Relaxed structures: Pnma Co2Si(101) on Fm-3m YSb(100)

5 cells of Co2Si(101) on 8 of YSb(100), with [10-1] along [011]; the film is strained by +3.4% and −4.3% in the plane and +0.9% along its normal. The learned potential PET-MAD placed the film on the substrate, for up to three pairs of terminations. DFT then relaxed up to 6 Å on each side of the interface, with the rest of the substrate held and the rest of the film rigid, and the same atoms of each slab alone.

The interface (120 Co, 32 Sb, 60 Si and 32 Y atoms), relaxed in r2SCAN+rVV10:
244
Lattice="8.7574 0 0 0 17.5147 0 0 0 35.84" pbc="T T F"
Sb 4.376 0.008 6.758
Sb 8.755 0.008 6.758
Sb 4.376 4.386 6.758
Sb 8.755 4.386 6.758
Sb 4.376 8.765 6.758
Sb 8.755 8.765 6.758
Sb 4.376 13.144 6.758
Sb 8.755 13.144 6.758
Y 2.186 2.198 7.007
Y 6.564 2.198 7.007
Y 2.186 6.577 7.007
Y 6.564 6.577 7.007
Y 2.186 10.955 7.007
Y 6.564 10.955 7.007
Y 2.186 15.334 7.007
Y 6.564 15.334 7.007
Y 0.001 0.006 9.916
Y 4.379 0.006 9.916
Y 0.001 4.385 9.916
Y 4.379 4.385 9.916
Y 0.001 8.764 9.916
Y 4.379 8.764 9.916
Y 0.001 13.142 9.916
Y 4.379 13.142 9.916
Sb 2.188 2.196 9.996
Sb 6.567 2.196 9.996
Sb 2.188 6.575 9.996
Sb 6.567 6.575 9.996
Sb 2.188 10.953 9.996
Sb 6.567 10.953 9.996
Sb 2.188 15.332 9.996
Sb 6.567 15.332 9.996
Sb 8.751 0.01 12.95
Y 2.214 2.192 13.014
Sb 8.751 4.374 12.953
Y 2.188 6.584 12.982
Sb 4.385 8.781 12.984
Y 2.169 10.949 13.023
Sb 4.386 13.117 12.985
Y 2.189 15.314 12.982
Y 6.575 2.192 13.103
Sb 4.404 4.386 13.055
Y 6.571 6.581 13.118
Sb 8.743 8.771 13.111
Y 6.57 10.949 13.1
Sb 8.744 13.127 13.11
Y 6.571 15.317 13.117
Sb 4.404 17.512 13.056
Y 8.728 4.58 15.947
Sb 2.274 6.473 15.941
Sb 2.272 15.414 15.941
Y 8.729 17.312 15.94
Sb 2.094 2.187 16.01
Y 4.37 8.581 16.02
Y 4.372 13.31 16.024
Sb 2.44 10.945 16.114
Y 4.457 0.156 16.18
Y 4.457 4.216 16.179
Sb 6.582 6.594 16.336
Y 8.68 8.951 16.3
Y 8.679 12.934 16.299
Sb 6.587 15.295 16.336
Sb 6.889 2.187 16.52
Sb 6.299 10.943 16.549
Si 1.247 7.333 18.206
Si 1.25 14.545 18.206
Si 1.325 0.563 18.276
Si 1.325 3.798 18.275
Co 2.896 5.632 18.326
Co 2.894 9.287 18.34
Si 1.11 10.94 18.312
Co 2.893 12.592 18.341
Co 2.896 16.247 18.327
Co 2.97 2.18 18.418
Co 5.64 9.235 18.544
Co 5.64 12.643 18.546
Co 7.755 0.611 18.605
Co 7.755 3.751 18.606
Co 5.6 5.724 18.562
Co 7.707 7.342 18.567
Co 7.677 10.939 18.635
Co 7.707 14.536 18.567
Co 5.6 16.153 18.563
Co 5.612 2.182 18.665
Si 4.249 7.472 18.905
Si 4.249 14.406 18.907
Si 4.309 0.414 19.015
Si 4.308 3.948 19.015
Si 4.287 10.939 18.983
Co 0.601 9.114 19.313
Co 0.601 12.765 19.314
Co 0.631 5.596 19.36
Co 0.632 16.28 19.362
Co 0.654 2.181 19.574
Si 7.267 5.666 20.122
Si 7.28 9.17 20.15
Si 7.267 16.211 20.123
Co 2.346 0.423 20.248
Co 2.346 3.939 20.247
Co 2.315 7.433 20.156
Co 2.304 10.939 20.219
Si 7.28 12.707 20.15
Co 2.315 14.444 20.157
Si 7.263 2.181 20.328
Co 5.929 7.454 20.524
Co 5.929 14.423 20.525
Co 5.955 0.406 20.577
Co 4.085 2.181 20.62
Co 5.954 3.957 20.577
Co 4.06 5.713 20.564
Co 4.048 9.188 20.562
Co 5.959 10.938 20.581
Co 4.048 12.689 20.562
Co 4.061 16.165 20.565
Co 8.573 7.412 20.94
Co 8.61 10.938 20.934
Co 8.573 14.465 20.941
Co 8.569 0.389 20.991
Co 8.569 3.974 20.991
Si 1.617 9.174 21.334
Si 1.617 12.703 21.335
Si 1.632 5.7 21.356
Si 1.632 16.177 21.357
Si 1.758 2.181 21.46
Si 4.1 0.41 22.009
Si 4.099 3.952 22.009
Si 4.09 7.446 21.998
Si 4.084 10.938 21.997
Si 4.09 14.431 21.998
Co 5.813 2.181 22.33
Co 5.799 5.703 22.307
Co 5.79 9.183 22.31
Co 5.79 12.694 22.31
Co 5.799 16.174 22.307
Co 1.639 0.405 22.75
Co 8.529 2.181 22.704
Co 1.639 3.958 22.749
Co 8.532 5.698 22.747
Co 1.645 7.444 22.724
Co 8.523 9.188 22.714
Co 1.64 10.938 22.723
Co 8.523 12.688 22.715
Co 1.645 14.433 22.724
Co 8.532 16.178 22.747
Si 7.125 10.938 22.849
Si 7.126 0.418 22.877
Si 7.126 3.944 22.877
Si 7.128 7.441 22.856
Si 7.128 14.435 22.856
Co 3.389 2.181 23.208
Co 3.383 5.695 23.203
Co 3.381 9.189 23.204
Co 3.381 12.688 23.204
Co 3.383 16.182 23.203
Co 5.087 0.431 24.076
Co 5.087 3.934 24.076
Co 5.087 7.437 24.076
Co 5.087 10.94 24.076
Co 5.087 14.443 24.076
Si 1.355 2.181 24.403
Si 1.355 5.684 24.403
Si 1.355 9.187 24.403
Si 1.355 12.69 24.403
Si 1.355 16.192 24.403
Co 8.726 0.429 24.57
Co 6.832 2.18 24.563
Co 8.726 3.932 24.57
Co 6.832 5.683 24.563
Co 8.726 7.435 24.57
Co 6.832 9.186 24.563
Co 8.726 10.938 24.57
Co 6.832 12.689 24.563
Co 8.726 14.441 24.57
Co 6.832 16.192 24.563
Co 2.69 0.429 24.946
Co 2.69 3.932 24.946
Co 2.69 7.435 24.946
Co 2.69 10.938 24.946
Co 2.69 14.441 24.946
Si 4.428 2.182 25.266
Si 4.428 5.684 25.266
Si 4.428 9.188 25.266
Si 4.428 12.69 25.266
Si 4.428 16.193 25.266
Si 6.839 0.428 25.94
Si 6.839 3.931 25.94
Si 6.839 7.434 25.94
Si 6.839 10.937 25.94
Si 6.839 14.44 25.94
Co 8.592 2.181 26.314
Co 8.592 5.684 26.314
Co 8.592 9.187 26.314
Co 8.592 12.69 26.314
Co 8.592 16.192 26.314
Co 4.431 0.43 26.699
Co 2.592 2.18 26.722
Co 4.431 3.933 26.699
Co 2.592 5.684 26.722
Co 4.431 7.436 26.699
Co 2.592 9.186 26.722
Co 4.431 10.939 26.699
Co 2.592 12.689 26.722
Co 4.431 14.442 26.699
Co 2.592 16.192 26.722
Si 1.184 0.429 26.899
Si 1.184 3.932 26.899
Si 1.184 7.435 26.899
Si 1.184 10.938 26.899
Si 1.184 14.441 26.899
Co 6.155 2.181 27.125
Co 6.155 5.684 27.125
Co 6.155 9.187 27.125
Co 6.155 12.69 27.125
Co 6.155 16.193 27.125
Co 7.882 0.429 27.953
Co 7.882 3.932 27.953
Co 7.882 7.435 27.953
Co 7.882 10.938 27.953
Co 7.882 14.441 27.953
Si 4.19 2.182 28.424
Si 4.19 5.685 28.424
Si 4.19 9.188 28.424
Si 4.19 12.691 28.424
Si 4.19 16.194 28.424
Co 2.797 0.432 28.521
Co 0.831 2.178 28.46
Co 2.797 3.934 28.521
Co 0.831 5.681 28.46
Co 2.797 7.438 28.521
Co 0.831 9.184 28.46
Co 2.797 10.94 28.521
Co 0.831 12.687 28.46
Co 2.797 14.443 28.521
Co 0.831 16.19 28.46
Co 5.624 0.429 28.841
Co 5.624 3.932 28.841
Co 5.624 7.435 28.841
Co 5.624 10.938 28.841
Co 5.624 14.441 28.841
Si 7.272 2.181 29.129
Si 7.272 5.684 29.129
Si 7.272 9.187 29.129
Si 7.272 12.69 29.129
Si 7.272 16.193 29.129

The strained slab of Pnma Co2Si(101) alone (120 Co and 60 Si atoms), relaxed in r2SCAN+rVV10:
180
Lattice="8.7574 0 0 0 17.5147 0 0 0 24" pbc="T T F"
Si 1.267 0.426 6.49
Si 1.266 3.93 6.49
Si 1.267 7.432 6.49
Si 1.266 10.935 6.49
Si 1.266 14.439 6.49
Co 2.913 2.178 6.78
Co 2.913 5.681 6.78
Co 2.912 9.184 6.78
Co 2.912 12.687 6.78
Co 2.913 16.19 6.78
Co 7.715 0.425 7.148
Co 5.742 2.178 7.096
Co 7.715 3.931 7.148
Co 5.743 5.682 7.097
Co 7.715 7.429 7.148
Co 5.741 9.185 7.096
Co 7.714 10.936 7.147
Co 5.742 12.686 7.096
Co 7.715 14.44 7.148
Co 5.743 16.189 7.096
Si 4.354 0.426 7.174
Si 4.354 3.93 7.175
Si 4.354 7.433 7.175
Si 4.353 10.935 7.175
Si 4.354 14.438 7.175
Co 0.661 2.178 7.691
Co 0.662 5.681 7.693
Co 0.661 9.183 7.691
Co 0.661 12.687 7.692
Co 0.662 16.19 7.692
Co 2.371 0.427 8.514
Co 2.372 3.929 8.514
Co 2.371 7.432 8.514
Co 2.371 10.935 8.514
Co 2.371 14.438 8.514
Si 7.343 2.178 8.695
Si 7.343 5.681 8.7
Si 7.342 9.184 8.695
Si 7.343 12.687 8.696
Si 7.343 16.19 8.698
Co 5.949 0.426 8.927
Co 4.087 2.178 8.93
Co 5.949 3.929 8.927
Co 4.087 5.681 8.93
Co 5.949 7.433 8.927
Co 4.086 9.184 8.93
Co 5.95 10.935 8.928
Co 4.086 12.687 8.93
Co 5.949 14.438 8.927
Co 4.087 16.19 8.93
Co 8.689 0.427 9.327
Co 8.689 3.929 9.327
Co 8.689 7.433 9.327
Co 8.688 10.935 9.326
Co 8.689 14.438 9.327
Si 1.692 2.178 9.698
Si 1.693 5.681 9.699
Si 1.692 9.184 9.698
Si 1.692 12.687 9.699
Si 1.693 16.19 9.699
Si 4.093 0.427 10.362
Si 4.093 3.929 10.362
Si 4.093 7.432 10.362
Si 4.093 10.935 10.362
Si 4.093 14.438 10.362
Co 5.818 2.178 10.677
Co 5.817 5.681 10.677
Co 5.817 9.184 10.677
Co 5.817 12.687 10.677
Co 5.817 16.189 10.677
Co 1.694 0.427 11.08
Co 8.563 2.178 11.075
Co 1.694 3.929 11.081
Co 8.563 5.681 11.074
Co 1.693 7.432 11.081
Co 8.563 9.184 11.075
Co 1.693 10.935 11.08
Co 8.563 12.686 11.075
Co 1.693 14.438 11.081
Co 8.563 16.189 11.074
Si 7.159 0.426 11.226
Si 7.159 3.929 11.226
Si 7.159 7.432 11.226
Si 7.159 10.935 11.225
Si 7.159 14.438 11.226
Co 3.417 2.178 11.575
Co 3.417 5.681 11.575
Co 3.416 9.184 11.575
Co 3.416 12.687 11.575
Co 3.417 16.19 11.575
Co 5.123 0.428 12.433
Co 5.123 3.931 12.433
Co 5.123 7.434 12.433
Co 5.123 10.937 12.433
Co 5.123 14.439 12.433
Si 1.392 2.178 12.76
Si 1.392 5.681 12.76
Si 1.392 9.184 12.76
Si 1.392 12.686 12.76
Si 1.392 16.189 12.76
Co 0.005 0.426 12.927
Co 6.868 2.177 12.92
Co 0.005 3.929 12.927
Co 6.868 5.68 12.92
Co 0.005 7.432 12.927
Co 6.868 9.183 12.92
Co 0.005 10.935 12.927
Co 6.868 12.685 12.92
Co 0.005 14.438 12.927
Co 6.868 16.189 12.92
Co 2.727 0.426 13.302
Co 2.727 3.929 13.302
Co 2.727 7.432 13.302
Co 2.727 10.935 13.302
Co 2.727 14.438 13.302
Si 4.465 2.179 13.623
Si 4.465 5.681 13.623
Si 4.465 9.184 13.623
Si 4.465 12.687 13.623
Si 4.465 16.19 13.623
Si 6.875 0.425 14.297
Si 6.875 3.928 14.297
Si 6.875 7.431 14.297
Si 6.875 10.934 14.297
Si 6.875 14.437 14.297
Co 8.629 2.178 14.671
Co 8.629 5.681 14.671
Co 8.629 9.184 14.671
Co 8.629 12.686 14.671
Co 8.629 16.189 14.671
Co 4.468 0.427 15.056
Co 2.629 2.177 15.079
Co 4.468 3.93 15.056
Co 2.629 5.68 15.079
Co 4.468 7.433 15.056
Co 2.629 9.183 15.079
Co 4.468 10.936 15.056
Co 2.629 12.686 15.079
Co 4.468 14.439 15.056
Co 2.629 16.189 15.079
Si 1.22 0.426 15.256
Si 1.22 3.929 15.256
Si 1.22 7.432 15.256
Si 1.22 10.934 15.256
Si 1.22 14.437 15.256
Co 6.192 2.178 15.482
Co 6.192 5.681 15.482
Co 6.192 9.184 15.482
Co 6.192 12.687 15.482
Co 6.192 16.19 15.482
Co 7.918 0.426 16.31
Co 7.918 3.929 16.31
Co 7.918 7.432 16.31
Co 7.918 10.935 16.31
Co 7.918 14.438 16.31
Co 0.867 2.175 16.817
Si 4.226 2.179 16.781
Co 0.867 5.678 16.817
Si 4.226 5.682 16.781
Co 0.867 9.181 16.817
Si 4.226 9.185 16.781
Co 0.867 12.684 16.817
Si 4.226 12.688 16.781
Co 0.867 16.187 16.817
Si 4.226 16.191 16.781
Co 2.833 0.428 16.878
Co 2.833 3.931 16.878
Co 2.833 7.434 16.878
Co 2.833 10.937 16.878
Co 2.833 14.44 16.878
Co 5.66 0.426 17.198
Co 5.66 3.929 17.198
Co 5.66 7.432 17.198
Co 5.66 10.935 17.198
Co 5.66 14.438 17.198
Si 7.308 2.178 17.486
Si 7.308 5.681 17.486
Si 7.308 9.184 17.486
Si 7.308 12.687 17.486
Si 7.308 16.19 17.486

The interface (120 Co, 32 Sb, 60 Si and 32 Y atoms), relaxed in r2SCAN+rVV10:
244
Lattice="8.7574 0 0 0 17.5147 0 0 0 35.84" pbc="T T F"
Sb 4.376 0.008 6.935
Sb 8.755 0.008 6.935
Sb 4.376 4.386 6.935
Sb 8.755 4.386 6.935
Sb 4.376 8.765 6.935
Sb 8.755 8.765 6.935
Sb 4.376 13.144 6.935
Sb 8.755 13.144 6.935
Y 2.186 2.198 7.184
Y 6.564 2.198 7.184
Y 2.186 6.577 7.184
Y 6.564 6.577 7.184
Y 2.186 10.955 7.184
Y 6.564 10.955 7.184
Y 2.186 15.334 7.184
Y 6.564 15.334 7.184
Y 0.001 0.006 10.093
Y 4.379 0.006 10.093
Y 0.001 4.385 10.093
Y 4.379 4.385 10.093
Y 0.001 8.764 10.093
Y 4.379 8.764 10.093
Y 0.001 13.142 10.093
Y 4.379 13.142 10.093
Sb 2.188 2.196 10.173
Sb 6.567 2.196 10.173
Sb 2.188 6.575 10.173
Sb 6.567 6.575 10.173
Sb 2.188 10.953 10.173
Sb 6.567 10.953 10.173
Sb 2.188 15.332 10.173
Sb 6.567 15.332 10.173
Sb 0.028 0.006 13.097
Sb 4.386 0.006 13.24
Y 2.207 2.196 13.209
Y 6.567 2.185 13.213
Sb 4.386 4.381 13.225
Sb 8.742 4.379 13.162
Y 2.172 6.548 13.234
Y 6.541 6.593 13.249
Sb 4.318 8.764 13.248
Y 6.541 10.934 13.248
Y 2.172 10.98 13.234
Sb 4.385 13.147 13.225
Sb 8.743 13.149 13.163
Y 2.207 15.332 13.209
Y 6.567 15.342 13.213
Sb 0.003 8.764 13.28
Y 0.132 0.006 16.081
Y 8.575 4.389 16.2
Y 8.575 13.137 16.201
Sb 6.747 2.064 16.288
Y 4.496 4.107 16.349
Y 4.498 13.42 16.35
Sb 6.747 15.463 16.288
Y 4.43 0.006 16.404
Sb 2.183 2.129 16.357
Sb 2.211 6.141 16.359
Sb 6.382 6.764 16.374
Y 3.872 8.763 16.38
Sb 6.384 10.764 16.372
Sb 2.212 11.386 16.359
Sb 2.183 15.398 16.357
Y 0.04 8.762 16.453
Co 5.796 8.771 18.192
Co 7.421 0.008 18.449
Co 5.656 1.775 18.43
Co 5.78 5.38 18.395
Co 5.781 12.142 18.395
Co 5.656 15.754 18.43
Co 0.619 1.788 18.533
Co 7.425 3.45 18.526
Co 7.423 14.078 18.527
Co 0.618 15.741 18.532
Co 0.66 5.311 18.621
Co 7.585 7.028 18.602
Co 7.596 10.503 18.597
Co 0.663 12.218 18.623
Si 1.867 0.007 18.69
Si 1.903 3.561 18.7
Si 1.903 13.969 18.7
Co 3.232 1.765 18.816
Co 3.256 5.309 18.845
Si 1.899 7.104 18.781
Si 1.9 10.422 18.779
Co 3.255 12.222 18.846
Co 3.233 15.764 18.815
Co 0.548 8.763 18.965
Co 3.254 8.762 19.116
Si 4.841 0.007 19.35
Si 4.859 3.579 19.294
Si 4.804 7.082 19.279
Si 4.793 10.448 19.281
Si 4.863 13.948 19.293
Si 7.43 1.726 19.946
Si 7.43 15.803 19.946
Si 7.46 5.232 19.956
Si 7.298 8.766 20.029
Si 7.461 12.296 19.955
Co 0.277 0.007 20.331
Co 0.305 3.513 20.365
Co 0.305 14.016 20.365
Co 0.318 6.96 20.483
Co 0.32 10.568 20.483
Co 3.025 0.006 20.732
Co 3.054 3.518 20.738
Co 4.943 5.29 20.743
Co 4.943 12.239 20.743
Co 3.055 14.01 20.737
Co 4.907 1.783 20.753
Co 3.082 6.986 20.83
Co 5.008 8.765 20.761
Co 3.079 10.541 20.831
Co 4.907 15.745 20.753
Si 1.649 1.761 20.883
Si 1.649 15.767 20.883
Si 1.671 5.248 20.954
Si 1.691 8.763 21.032
Si 1.671 12.281 20.955
Co 6.641 0.007 21.229
Co 6.667 3.496 21.211
Co 6.689 6.972 21.238
Co 6.69 10.557 21.239
Co 6.667 14.032 21.211
Co 8.373 1.752 22.054
Co 8.377 5.239 22.108
Co 8.385 8.764 22.094
Co 8.377 12.289 22.108
Co 8.372 15.777 22.054
Si 4.631 0.007 22.424
Si 4.653 3.509 22.431
Si 4.654 14.02 22.431
Si 4.68 7.006 22.479
Si 4.68 10.523 22.478
Co 1.338 0.006 22.603
Co 3.238 1.762 22.593
Co 1.347 3.498 22.615
Co 3.268 5.251 22.629
Co 3.299 8.764 22.648
Co 3.268 12.277 22.629
Co 1.347 14.029 22.615
Co 3.239 15.766 22.593
Co 1.355 7.005 22.653
Co 1.354 10.522 22.653
Co 5.975 1.756 22.962
Co 5.99 5.247 22.965
Co 6.01 8.765 22.967
Co 5.99 12.283 22.965
Co 5.975 15.774 22.962
Si 7.708 0.007 23.274
Si 7.7 3.492 23.279
Si 7.716 7.007 23.286
Si 7.716 10.523 23.286
Si 7.701 14.038 23.279
Si 1.381 1.757 24.031
Si 1.381 5.26 24.031
Si 1.381 8.763 24.031
Si 1.381 12.266 24.031
Si 1.381 15.768 24.031
Co 3.118 0.006 24.372
Co 3.118 3.509 24.372
Co 3.118 7.012 24.372
Co 3.118 10.515 24.372
Co 3.118 14.018 24.372
Co 5.851 0.009 24.738
Co 7.736 1.76 24.7
Co 5.851 3.511 24.738
Co 7.736 5.263 24.7
Co 5.851 7.014 24.738
Co 7.736 8.765 24.7
Co 5.851 10.517 24.738
Co 7.736 12.268 24.7
Co 5.851 14.02 24.738
Co 7.736 15.771 24.7
Si 4.465 1.759 24.879
Si 4.465 5.262 24.879
Si 4.465 8.765 24.879
Si 4.465 12.268 24.879
Si 4.465 15.771 24.879
Co 0.713 0.006 25.199
Co 0.713 3.509 25.199
Co 0.713 7.012 25.199
Co 0.713 10.515 25.199
Co 0.713 14.018 25.199
Co 2.453 1.76 26.059
Co 2.453 5.263 26.059
Co 2.453 8.766 26.059
Co 2.453 12.269 26.059
Co 2.453 15.772 26.059
Si 7.458 0.008 26.414
Si 7.458 3.511 26.414
Si 7.458 7.014 26.414
Si 7.458 10.517 26.414
Si 7.458 14.02 26.414
Co 4.167 0.007 26.607
Co 6.065 1.76 26.575
Co 4.167 3.51 26.607
Co 6.065 5.263 26.575
Co 4.167 7.013 26.607
Co 6.065 8.766 26.575
Co 4.167 10.516 26.607
Co 6.065 12.269 26.575
Co 4.167 14.019 26.607
Co 6.065 15.772 26.575
Co 0.061 1.759 26.89
Co 0.061 5.262 26.89
Co 0.061 8.765 26.89
Co 0.061 12.268 26.89
Co 0.061 15.771 26.89
Si 1.736 0.009 27.235
Si 1.736 3.512 27.235
Si 1.736 7.015 27.235
Si 1.736 10.518 27.235
Si 1.736 14.021 27.235
Si 4.351 1.759 28.126
Si 4.351 5.262 28.126
Si 4.351 8.765 28.126
Si 4.351 12.268 28.126
Si 4.351 15.771 28.126
Co 5.917 0.007 28.366
Co 5.917 3.51 28.366
Co 5.917 7.013 28.366
Co 5.917 10.516 28.366
Co 5.917 14.019 28.366
Co 8.63 0.007 28.636
Co 1.775 1.762 28.603
Co 8.63 3.51 28.636
Co 1.775 5.264 28.603
Co 8.63 7.013 28.636
Co 1.775 8.767 28.603
Co 8.63 10.516 28.636
Co 1.775 12.27 28.603
Co 8.63 14.019 28.636
Co 1.775 15.773 28.603
Si 7.29 1.759 28.679
Si 7.29 5.262 28.679
Si 7.29 8.765 28.679
Si 7.29 12.268 28.679
Si 7.29 15.771 28.679
Co 3.289 0.008 28.951
Co 3.289 3.511 28.951
Co 3.289 7.014 28.951
Co 3.289 10.517 28.951
Co 3.289 14.02 28.951

The strained slab of Pnma Co2Si(101) alone (120 Co and 60 Si atoms), relaxed in r2SCAN+rVV10:
180
Lattice="8.7574 0 0 0 17.5147 0 0 0 24" pbc="T T F"
Co 5.873 1.817 6.728
Co 5.898 5.217 6.7
Co 5.899 8.806 6.699
Co 5.873 12.214 6.729
Co 5.906 15.769 6.705
Si 1.591 7.013 6.773
Si 1.776 0.01 6.886
Si 1.978 3.538 6.864
Si 1.977 10.488 6.864
Si 1.783 14.017 6.888
Co 0.518 1.834 7.048
Co 0.474 5.163 7.033
Co 7.353 7.012 7.036
Co 0.473 8.862 7.032
Co 0.518 12.195 7.048
Co 0.46 15.769 7.028
Co 7.312 0.032 7.064
Co 7.337 3.51 7.097
Co 7.333 10.517 7.098
Co 7.313 13.995 7.065
Co 3.176 1.706 7.315
Si 4.563 3.548 7.299
Co 3.144 5.433 7.308
Co 3.145 8.593 7.308
Si 4.568 10.478 7.302
Co 3.177 12.316 7.316
Co 3.159 15.774 7.298
Si 4.786 0.013 7.489
Si 4.778 14.015 7.483
Si 4.894 7.012 7.574
Si 7.387 5.263 8.447
Si 7.386 8.762 8.447
Si 7.39 15.77 8.437
Si 7.404 1.766 8.453
Si 7.405 12.261 8.453
Co 0.302 0.022 8.743
Co 0.29 7.013 8.733
Co 0.304 14.004 8.743
Co 0.339 3.509 8.774
Co 0.338 10.517 8.773
Co 4.966 1.8 9.025
Co 4.968 5.214 9.027
Co 4.968 8.81 9.027
Co 4.966 12.228 9.025
Co 4.96 15.77 9.03
Co 3.081 3.537 9.067
Co 3.082 10.488 9.067
Co 3.091 14.04 9.097
Co 3.092 17.502 9.098
Si 1.695 1.752 9.229
Si 1.683 5.286 9.235
Co 3.123 7.013 9.168
Si 1.683 8.74 9.235
Si 1.696 12.273 9.229
Si 1.67 15.771 9.229
Co 6.671 0.014 9.616
Co 6.718 3.51 9.649
Co 6.654 7.013 9.608
Co 6.717 10.517 9.649
Co 6.673 14.012 9.617
Co 8.439 1.752 10.475
Co 8.433 5.273 10.464
Co 8.433 8.753 10.464
Co 8.439 12.274 10.475
Co 8.425 15.771 10.453
Si 4.665 0.015 10.758
Si 4.678 3.508 10.758
Si 4.674 7.013 10.79
Si 4.678 10.519 10.758
Si 4.665 14.011 10.758
Co 1.397 0.003 10.949
Co 3.276 1.769 10.923
Co 3.285 5.248 10.945
Co 1.402 7.012 10.95
Co 3.285 8.778 10.945
Co 3.276 12.257 10.922
Co 1.397 14.022 10.949
Co 3.285 15.77 10.945
Co 1.397 3.512 10.957
Co 1.397 10.512 10.956
Co 5.997 1.759 11.311
Co 5.999 5.26 11.311
Co 5.999 8.768 11.311
Co 5.997 12.268 11.311
Co 5.991 15.771 11.306
Si 7.731 0.004 11.64
Si 7.727 7.014 11.642
Si 7.732 14.023 11.64
Si 7.755 3.512 11.652
Si 7.754 10.515 11.652
Si 1.403 1.757 12.369
Si 1.403 5.26 12.369
Si 1.403 8.763 12.369
Si 1.403 12.266 12.369
Si 1.403 15.769 12.369
Co 3.141 0.006 12.709
Co 3.141 3.509 12.709
Co 3.141 7.012 12.709
Co 3.141 10.515 12.709
Co 3.141 14.018 12.709
Co 7.758 1.76 13.038
Co 7.758 5.263 13.038
Co 7.758 8.766 13.038
Co 7.758 12.268 13.038
Co 7.758 15.771 13.038
Co 5.874 0.009 13.075
Co 5.874 3.512 13.075
Co 5.874 7.015 13.075
Co 5.874 10.518 13.075
Co 5.874 14.021 13.075
Si 4.487 1.759 13.216
Si 4.487 5.262 13.216
Si 4.487 8.765 13.216
Si 4.487 12.268 13.216
Si 4.487 15.771 13.216
Co 0.735 0.006 13.537
Co 0.735 3.509 13.537
Co 0.735 7.012 13.537
Co 0.735 10.515 13.537
Co 0.735 14.018 13.537
Co 2.476 1.76 14.397
Co 2.476 5.263 14.397
Co 2.476 8.766 14.397
Co 2.476 12.269 14.397
Co 2.476 15.772 14.397
Si 7.48 0.008 14.751
Si 7.48 3.511 14.751
Si 7.48 7.014 14.751
Si 7.48 10.517 14.751
Si 7.48 14.02 14.751
Co 4.189 0.007 14.944
Co 6.088 1.76 14.913
Co 4.189 3.51 14.944
Co 6.088 5.263 14.913
Co 4.189 7.013 14.944
Co 6.088 8.766 14.913
Co 4.189 10.516 14.944
Co 6.088 12.269 14.913
Co 4.189 14.019 14.944
Co 6.088 15.772 14.913
Co 0.083 1.76 15.227
Co 0.083 5.263 15.227
Co 0.083 8.765 15.227
Co 0.083 12.268 15.227
Co 0.083 15.771 15.227
Si 1.759 0.009 15.573
Si 1.759 3.512 15.573
Si 1.759 7.015 15.573
Si 1.759 10.518 15.573
Si 1.759 14.021 15.573
Si 4.374 1.759 16.463
Si 4.374 5.262 16.463
Si 4.374 8.765 16.463
Si 4.374 12.268 16.463
Si 4.374 15.771 16.463
Co 5.939 0.007 16.703
Co 5.939 3.51 16.703
Co 5.939 7.013 16.703
Co 5.939 10.516 16.703
Co 5.939 14.019 16.703
Co 1.798 1.762 16.94
Co 1.798 5.265 16.94
Co 1.798 8.768 16.94
Co 1.798 12.271 16.94
Co 1.798 15.774 16.94
Co 8.652 0.008 16.974
Si 7.312 1.759 17.017
Co 8.652 3.511 16.974
Si 7.312 5.262 17.017
Co 8.652 7.013 16.974
Si 7.312 8.765 17.017
Co 8.652 10.517 16.974
Si 7.312 12.268 17.017
Co 8.652 14.019 16.974
Si 7.312 15.771 17.017
Co 3.311 0.008 17.288
Co 3.311 3.511 17.288
Co 3.311 7.014 17.288
Co 3.311 10.517 17.288
Co 3.311 14.02 17.288
